Relaxed structures from a DFT study of the intrinsic stacking fault on (111) in a random fcc Cu0.667Zn0.333 alloy

They can include metastable forms and reference structures, such as a clean host or a free molecule. Learned potentials proposed many of the starting structures, and made any amorphous part.

The alloy (Cu48Zn24), relaxed in r2SCAN:
72
Lattice="7.7347 -4.4656 0 0 8.9312 0 1.2891 0.7443 12.6175" pbc="T T T"
Cu 5.138 2.972 1.044
Cu 1.278 5.222 1.044
Cu 5.174 -1.456 1.065
Zn 7.712 -1.465 1.099
Zn 1.3 0.778 1.051
Cu 3.888 0.769 1.073
Cu 6.416 0.75 1.084
Cu 2.579 2.976 1.07
Zn 7.68 2.96 1.066
Cu 3.879 5.222 1.059
Cu 6.439 5.21 1.051
Zn 2.638 7.484 1.08
Zn 3.855 3.673 3.101
Zn 2.513 5.97 3.142
Zn 5.2 6.006 3.137
Cu 7.739 -2.972 3.172
Cu 3.88 -0.718 3.186
Cu 6.446 -0.717 3.179
Cu 2.569 1.466 3.159
Cu 5.156 1.462 3.158
Cu 7.709 1.472 3.176
Cu 1.271 3.734 3.156
Zn 6.468 3.7 3.208
Cu 1.288 8.209 3.177
Zn 1.222 2.214 5.239
Cu 1.279 6.701 5.244
Cu 6.423 -2.235 5.276
Cu 2.561 -0.002 5.263
Cu 5.18 -0.004 5.274
Cu 7.702 -0.012 5.254
Zn 3.895 2.156 5.257
Cu 6.458 2.21 5.27
Zn 2.57 4.458 5.273
Cu 5.159 4.464 5.267
Cu 7.73 4.454 5.273
Zn 3.877 6.753 5.321
Zn 7.74 2.967 7.341
Zn 1.249 5.175 7.343
Cu 6.443 5.207 7.345
Cu 5.168 -1.473 7.37
Cu 7.694 -1.509 7.367
Cu 3.883 0.718 7.38
Cu 6.426 0.719 7.366
Zn 1.315 0.759 7.41
Cu 2.58 2.96 7.363
Zn 5.125 2.97 7.384
Cu 3.869 5.211 7.354
Cu 2.581 7.466 7.366
Zn 2.59 5.971 9.415
Zn 5.203 5.975 9.417
Cu 7.734 -2.995 9.483
Cu 3.884 -0.723 9.456
Cu 6.455 -0.718 9.463
Cu 2.61 1.468 9.485
Cu 5.159 1.477 9.474
Cu 7.728 1.473 9.467
Zn 1.277 3.634 9.474
Cu 3.869 3.702 9.477
Zn 6.469 3.696 9.545
Cu 1.293 8.19 9.48
Zn 2.577 7.506 11.543
Cu 7.75 -1.497 11.589
Zn 5.24 -1.44 11.567
Cu 1.279 0.763 11.56
Cu 3.887 0.77 11.563
Cu 6.441 0.785 11.58
Cu 2.585 2.961 11.575
Cu 5.15 2.952 11.596
Cu 7.723 2.986 11.598
Zn 3.907 5.149 11.614
Zn 1.231 5.219 11.58
Cu 6.469 5.215 11.603

The alloy (Cu48Zn24), relaxed in r2SCAN:
72
Lattice="7.7349 -4.4658 0 0 8.9315 0 -1.2892 0.7443 12.6234" pbc="T T T"
Cu 3.874 -0.74 1.042
Cu 1.322 -0.753 1.084
Cu 6.45 -0.75 1.09
Zn -0.002 1.42 1.143
Cu 2.58 1.462 1.071
Zn 5.139 1.467 1.07
Zn 1.318 3.694 1.088
Cu 3.877 3.725 1.08
Cu 6.456 3.706 1.061
Cu 5.144 5.95 1.067
Zn 0.036 6 1.122
Cu 2.592 5.963 1.065
Zn 3.865 -2.162 3.103
Zn 5.245 4.458 3.15
Cu 6.448 -2.22 3.18
Cu 2.56 0.012 3.166
Cu 5.173 0.004 3.179
Cu 1.288 2.212 3.188
Zn 3.852 2.189 3.215
Cu 6.464 2.219 3.196
Cu -0.015 4.472 3.18
Zn 2.534 4.482 3.201
Cu 1.278 6.721 3.203
Cu 0.027 8.91 3.214
Zn 0.018 2.968 5.242
Cu 6.463 -3.729 5.298
Zn 2.5 -1.408 5.283
Zn 5.172 -1.442 5.312
Cu 1.273 0.762 5.286
Cu 3.855 0.759 5.286
Cu 6.459 0.765 5.261
Cu 2.577 2.974 5.296
Cu 5.179 2.976 5.274
Cu 1.261 5.231 5.283
Zn 3.889 5.192 5.304
Cu -0.031 7.448 5.292
Zn 5.183 1.471 7.337
Cu 5.167 -2.974 7.392
Cu 6.45 -0.756 7.389
Cu 3.847 -0.74 7.395
Cu -0.019 1.472 7.391
Cu 2.561 1.467 7.362
Zn 1.238 3.694 7.395
Zn 3.905 3.689 7.405
Cu 6.46 3.741 7.387
Cu -0.016 5.976 7.38
Zn 2.516 6.003 7.399
Cu 1.238 8.216 7.395
Cu 6.457 -2.244 9.472
Zn 2.515 0.017 9.494
Zn 5.189 0.01 9.457
Cu 1.279 2.206 9.464
Cu 3.86 2.207 9.482
Cu 6.464 2.256 9.463
Cu 0.011 4.482 9.482
Cu 5.178 4.471 9.474
Cu 1.257 6.707 9.508
Zn 3.881 6.666 9.499
Cu -0.031 8.936 9.488
Zn 2.561 4.418 9.584
Zn 0.071 2.929 11.536
Zn 5.145 3.033 11.526
Cu 6.467 -3.717 11.588
Zn 5.132 -1.512 11.639
Cu 1.299 0.716 11.596
Cu 3.872 0.727 11.587
Zn 6.474 0.785 11.572
Cu 2.588 2.941 11.614
Cu 1.297 5.225 11.619
Cu 3.858 5.21 11.619
Cu 2.559 7.43 11.604
Cu 0.015 7.468 11.588

The alloy (Cu48Zn24), relaxed in r2SCAN:
72
Lattice="7.7349 -4.4658 0 0 8.9315 0 0 -1.4886 12.6194" pbc="T T T"
Cu 3.884 5.234 1.05
Cu 6.464 -3.73 1.076
Cu 2.599 -1.48 1.065
Cu 5.149 -1.514 1.08
Zn 1.284 0.703 1.097
Cu 3.87 0.715 1.074
Zn 6.422 0.709 1.067
Cu 0.025 2.98 1.069
Zn 2.626 3.001 1.062
Cu 5.175 2.97 1.074
Zn 1.334 5.274 1.118
Cu 0.009 7.453 1.056
Zn 5.152 4.522 3.111
Cu 3.842 -2.238 3.161
Cu 6.473 -2.232 3.165
Zn 5.148 -0.085 3.212
Cu 0.008 0.004 3.181
Cu 2.584 -0.032 3.182
Cu 1.279 2.245 3.164
Zn 3.826 2.2 3.195
Zn 6.534 2.239 3.17
Cu 0.019 4.448 3.187
Cu 2.56 4.472 3.197
Cu 1.316 6.72 3.21
Zn 1.31 0.734 5.237
Zn 6.46 -3.675 5.305
Cu 2.568 -1.475 5.295
Cu 5.145 -1.488 5.29
Cu 3.871 0.725 5.296
Cu 6.468 0.737 5.264
Cu 0.016 2.994 5.26
Cu 2.552 2.99 5.277
Zn 5.171 2.954 5.302
Cu 1.257 5.217 5.286
Zn 3.788 5.281 5.282
Cu 0.02 7.435 5.305
Zn 6.472 -0.766 7.334
Cu 5.133 -2.978 7.396
Cu 1.271 -0.764 7.391
Cu 3.852 -0.766 7.372
Cu 0.001 1.473 7.385
Zn 2.527 1.457 7.388
Zn 5.193 1.452 7.4
Cu 1.272 3.743 7.373
Cu 6.449 3.722 7.385
Zn 3.803 3.767 7.396
Cu 0.01 5.971 7.386
Cu 2.525 5.979 7.391
Zn 3.8 -2.208 9.493
Zn 6.474 -2.223 9.461
Cu 0.003 -0.014 9.461
Cu 2.561 -0.019 9.474
Cu 5.154 -0.021 9.489
Cu 6.461 2.233 9.479
Cu 1.299 2.253 9.464
Zn 5.169 4.435 9.498
Cu 0.014 4.491 9.466
Cu 2.548 4.48 9.503
Cu 1.255 6.703 9.486
Zn 3.848 2.184 9.578
Zn 1.332 0.719 11.524
Cu 2.583 -1.505 11.595
Cu 5.146 -1.498 11.591
Cu 3.88 0.709 11.61
Zn 6.431 0.804 11.558
Zn 0.048 3.017 11.555
Cu 2.587 3.008 11.599
Cu 5.147 2.98 11.619
Cu 1.308 5.243 11.579
Cu 3.852 5.216 11.597
Cu 0.012 7.445 11.573
Zn 6.424 -3.756 11.652

The alloy (Cu48Zn24), relaxed in r2SCAN:
72
Lattice="7.7349 -4.4658 0 0 8.9315 0 1.2892 0.7443 12.616" pbc="T T T"
Cu 7.744 2.968 1.047
Cu 5.142 -1.485 1.064
Cu 7.75 -1.493 1.075
Zn 1.275 0.687 1.093
Cu 3.863 0.714 1.064
Zn 6.421 0.723 1.091
Zn 2.618 2.963 1.065
Cu 5.166 2.972 1.074
Cu 3.888 5.223 1.054
Cu 6.449 5.193 1.082
Zn 1.335 5.265 1.109
Cu 2.602 7.445 1.064
Zn 6.521 3.688 3.145
Zn 5.154 6.02 3.121
Cu 7.752 -2.967 3.172
Cu 3.828 -0.733 3.166
Cu 6.465 -0.745 3.166
Zn 5.125 1.439 3.216
Cu 2.558 1.471 3.174
Cu 7.754 1.473 3.187
Cu 1.285 3.728 3.168
Zn 3.857 3.759 3.183
Cu 2.583 5.986 3.191
Cu 1.312 8.167 3.182
Zn 5.095 -1.4 5.276
Zn 7.742 -1.447 5.277
Cu 1.294 0.729 5.281
Cu 3.835 0.755 5.306
Cu 6.453 0.762 5.276
Zn 2.577 2.953 5.27
Cu 5.173 2.972 5.283
Cu 7.766 2.966 5.267
Cu 1.32 5.224 5.261
Cu 3.868 5.234 5.278
Zn 6.473 5.19 5.268
Cu 2.554 7.454 5.293
Zn 7.769 1.471 7.333
Cu 7.741 -2.975 7.373
Cu 3.82 -0.722 7.396
Cu 6.428 -0.737 7.387
Cu 2.555 1.466 7.393
Cu 5.142 1.468 7.364
Cu 1.286 3.706 7.381
Zn 3.82 3.688 7.389
Zn 6.485 3.689 7.392
Cu 2.567 5.974 7.376
Zn 5.1 5.999 7.387
Cu 1.302 8.204 7.389
Zn 6.457 -2.264 9.493
Cu 2.547 0.005 9.484
Zn 5.092 0.024 9.489
Zn 7.766 0.01 9.456
Cu 1.289 2.218 9.46
Cu 3.85 2.211 9.467
Cu 6.444 2.212 9.48
Cu 2.586 4.485 9.463
Cu 7.749 4.466 9.474
Cu 1.307 6.724 9.466
Cu 3.84 6.709 9.5
Zn 5.135 4.419 9.573
Zn 2.618 2.946 11.517
Cu 5.14 -1.487 11.598
Cu 1.298 0.739 11.573
Cu 3.873 0.722 11.59
Cu 6.437 0.74 11.589
Cu 5.166 2.94 11.599
Zn 7.716 3.032 11.553
Zn 1.333 5.246 11.557
Cu 3.873 5.23 11.602
Cu 6.434 5.21 11.619
Cu 2.599 7.469 11.575
Zn 7.708 -1.527 11.653

The alloy (Cu48Zn24), relaxed in r2SCAN:
72
Lattice="7.7349 -4.4658 0 0 8.9315 0 -1.2892 0.7443 12.6193" pbc="T T T"
Cu 0.012 7.434 1.042
Cu 2.605 -1.491 1.067
Cu 5.147 -1.486 1.051
Zn 1.281 0.689 1.091
Cu 3.873 0.71 1.059
Zn 6.423 0.721 1.086
Cu 0.02 2.972 1.076
Zn 2.616 2.961 1.058
Cu 5.167 2.972 1.077
Cu 3.888 5.213 1.055
Cu 6.456 5.188 1.063
Zn 1.337 5.262 1.11
Zn 5.172 -2.919 3.089
Zn 6.543 3.705 3.149
Cu 1.326 -0.757 3.18
Cu 3.855 -0.737 3.157
Cu 6.473 -0.748 3.17
Zn 5.144 1.439 3.217
Cu 0.018 1.5 3.164
Cu 2.582 1.468 3.153
Cu 1.28 3.733 3.173
Zn 3.821 3.737 3.195
Cu 0.023 5.944 3.175
Cu 2.579 5.978 3.186
Zn 1.327 2.205 5.23
Zn 3.825 -2.179 5.263
Zn 6.473 -2.191 5.3
Cu 0.025 -0.008 5.281
Cu 2.579 0.006 5.267
Cu 5.158 0.004 5.282
Cu 3.862 2.228 5.275
Cu 6.473 2.236 5.272
Zn 5.192 4.44 5.314
Cu -0.01 4.5 5.258
Cu 2.554 4.48 5.289
Cu 1.264 6.71 5.254
Zn 5.172 1.485 7.338
Cu 5.15 -2.963 7.374
Cu 3.849 -0.733 7.38
Cu 6.427 -0.744 7.389
Cu -0.016 1.462 7.391
Cu 2.558 1.472 7.363
Zn 1.208 3.698 7.374
Zn 3.864 3.71 7.404
Cu 6.464 3.736 7.401
Cu -0.018 5.977 7.368
Zn 2.508 6.002 7.366
Cu 1.257 8.201 7.372
Cu 6.446 -2.248 9.462
Zn 2.512 0.023 9.48
Zn 5.179 0.012 9.459
Cu 1.269 2.213 9.465
Cu 3.857 2.218 9.477
Cu 6.456 2.257 9.466
Cu 0.002 4.488 9.466
Cu 5.168 4.469 9.471
Cu 1.258 6.71 9.496
Zn 3.875 6.67 9.488
Cu -0.028 8.936 9.487
Zn 2.548 4.423 9.577
Zn 0.036 2.942 11.515
Zn 5.135 3.032 11.548
Zn 5.134 -1.526 11.644
Cu 1.295 0.72 11.589
Cu 3.859 0.743 11.581
Zn 6.489 0.775 11.557
Cu 2.586 2.94 11.602
Cu 1.294 5.229 11.607
Cu 3.855 5.209 11.616
Cu 6.457 5.201 11.569
Cu 2.562 7.443 11.598
Cu 0.021 7.463 11.571

The alloy (Cu48Zn24), relaxed in r2SCAN:
72
Lattice="7.7349 -4.4658 0 0 8.9315 0 0 -1.4886 12.6185" pbc="T T T"
Cu 5.15 -1.486 1.048
Zn 2.616 2.958 1.049
Cu 0.015 7.432 1.047
Cu 6.451 -3.742 1.06
Cu 2.606 -1.493 1.067
Zn 1.282 0.683 1.093
Cu 3.875 0.711 1.059
Zn 6.427 0.722 1.083
Cu 0.016 2.968 1.071
Cu 5.169 2.973 1.076
Cu 3.885 5.212 1.051
Zn 1.334 5.259 1.098
Zn 5.163 -2.913 3.092
Zn 6.538 3.705 3.14
Cu 1.319 -0.758 3.193
Cu 3.848 -0.732 3.154
Cu 6.467 -0.745 3.17
Zn 5.138 1.441 3.211
Cu 0.008 1.502 3.159
Cu 2.573 1.471 3.16
Cu 1.279 3.732 3.162
Zn 3.818 3.733 3.187
Cu 0.024 5.942 3.181
Cu 2.572 5.981 3.181
Zn 1.305 2.228 5.227
Zn 3.791 -2.151 5.269
Zn 6.459 -2.185 5.303
Cu 0.017 -0.008 5.275
Cu 2.561 0.023 5.268
Cu 5.144 0.019 5.28
Cu 3.857 2.226 5.284
Cu 6.471 2.219 5.262
Zn 5.178 4.447 5.281
Cu 0.01 4.493 5.251
Cu 2.549 4.493 5.264
Cu 1.264 6.706 5.272
Cu 6.443 -3.731 7.373
Cu 5.12 -1.473 7.374
Cu 2.528 -1.449 7.372
Cu 1.264 0.737 7.372
Cu 3.84 0.733 7.372
Zn 6.469 0.695 7.374
Zn 5.193 2.93 7.354
Cu 0.004 2.978 7.361
Zn 2.529 2.979 7.38
Cu 1.276 5.232 7.377
Zn 3.817 5.259 7.38
Cu 0.011 7.449 7.362
Zn 6.476 -2.206 9.413
Cu 7.732 -4.483 9.457
Zn 3.805 -2.187 9.512
Cu 2.559 -0.014 9.46
Cu 5.156 -0.009 9.478
Cu 1.295 2.232 9.457
Zn 3.848 2.165 9.539
Cu 6.463 2.231 9.466
Zn 5.161 4.434 9.5
Cu 0.029 4.482 9.476
Cu 2.562 4.469 9.504
Cu 1.263 6.706 9.482
Zn 1.325 0.703 11.511
Zn 0.045 3.001 11.549
Zn 6.425 -3.756 11.63
Cu 2.582 -1.512 11.6
Cu 5.158 -1.49 11.58
Cu 3.879 0.707 11.599
Zn 6.435 0.797 11.552
Cu 2.59 2.989 11.593
Cu 5.141 2.969 11.611
Cu 1.313 5.233 11.576
Cu 3.854 5.209 11.598
Cu 0.01 7.432 11.576

The alloy (Cu48Zn24), relaxed in r2SCAN:
72
Lattice="7.7349 -4.4658 0 0 8.9315 0 1.2892 0.7443 12.6185" pbc="T T T"
Cu 5.147 -1.484 1.046
Zn 2.617 2.958 1.042
Cu 7.737 -1.502 1.072
Zn 1.279 0.671 1.096
Cu 3.871 0.718 1.056
Zn 6.421 0.717 1.078
Cu 5.167 2.974 1.076
Cu 7.747 2.959 1.051
Cu 3.884 5.215 1.05
Cu 6.447 5.186 1.054
Zn 1.33 5.252 1.084
Cu 2.602 7.438 1.072
Cu 3.847 -0.735 3.149
Zn 6.539 3.709 3.14
Zn 5.166 6.019 3.088
Cu 7.745 -2.968 3.155
Cu 6.469 -0.746 3.17
Zn 5.142 1.438 3.207
Cu 2.576 1.469 3.157
Cu 7.759 1.474 3.176
Cu 1.282 3.728 3.153
Zn 3.819 3.731 3.183
Cu 2.568 5.975 3.179
Cu 1.319 8.173 3.191
Cu 7.755 0.022 5.243
Zn 1.312 2.227 5.221
Zn 6.467 -2.188 5.297
Cu 2.567 0.021 5.271
Cu 5.146 0.012 5.271
Cu 3.868 2.229 5.282
Cu 6.471 2.23 5.257
Zn 5.183 4.448 5.29
Cu 2.556 4.487 5.271
Cu 7.759 4.46 5.28
Cu 1.264 6.705 5.269
Zn 3.798 6.777 5.264
Zn 6.473 0.724 7.322
Cu 5.143 -1.479 7.386
Cu 7.734 -1.499 7.374
Cu 1.274 0.734 7.369
Cu 3.852 0.733 7.355
Zn 5.199 2.945 7.382
Zn 2.529 2.955 7.378
Cu 7.752 2.994 7.361
Cu 1.273 5.233 7.364
Cu 6.466 5.213 7.384
Zn 3.82 5.268 7.378
Cu 2.533 7.475 7.365
Cu 7.732 1.512 9.448
Cu 1.265 8.19 9.45
Cu 7.753 -2.993 9.468
Zn 3.807 -0.713 9.476
Zn 6.472 -0.715 9.478
Cu 2.555 1.474 9.465
Cu 5.155 1.484 9.481
Cu 1.281 3.721 9.461
Zn 3.871 3.704 9.519
Cu 6.456 3.719 9.468
Cu 2.56 5.973 9.46
Zn 5.192 5.951 9.509
Zn 1.301 5.218 11.521
Cu 5.136 -1.477 11.598
Zn 7.696 -1.542 11.611
Cu 1.293 0.714 11.57
Cu 3.88 0.727 11.591
Cu 6.434 0.754 11.575
Zn 2.577 2.915 11.561
Cu 5.171 2.963 11.581
Zn 7.717 3.021 11.552
Cu 3.873 5.222 11.584
Cu 6.427 5.195 11.601
Cu 2.588 7.452 11.575
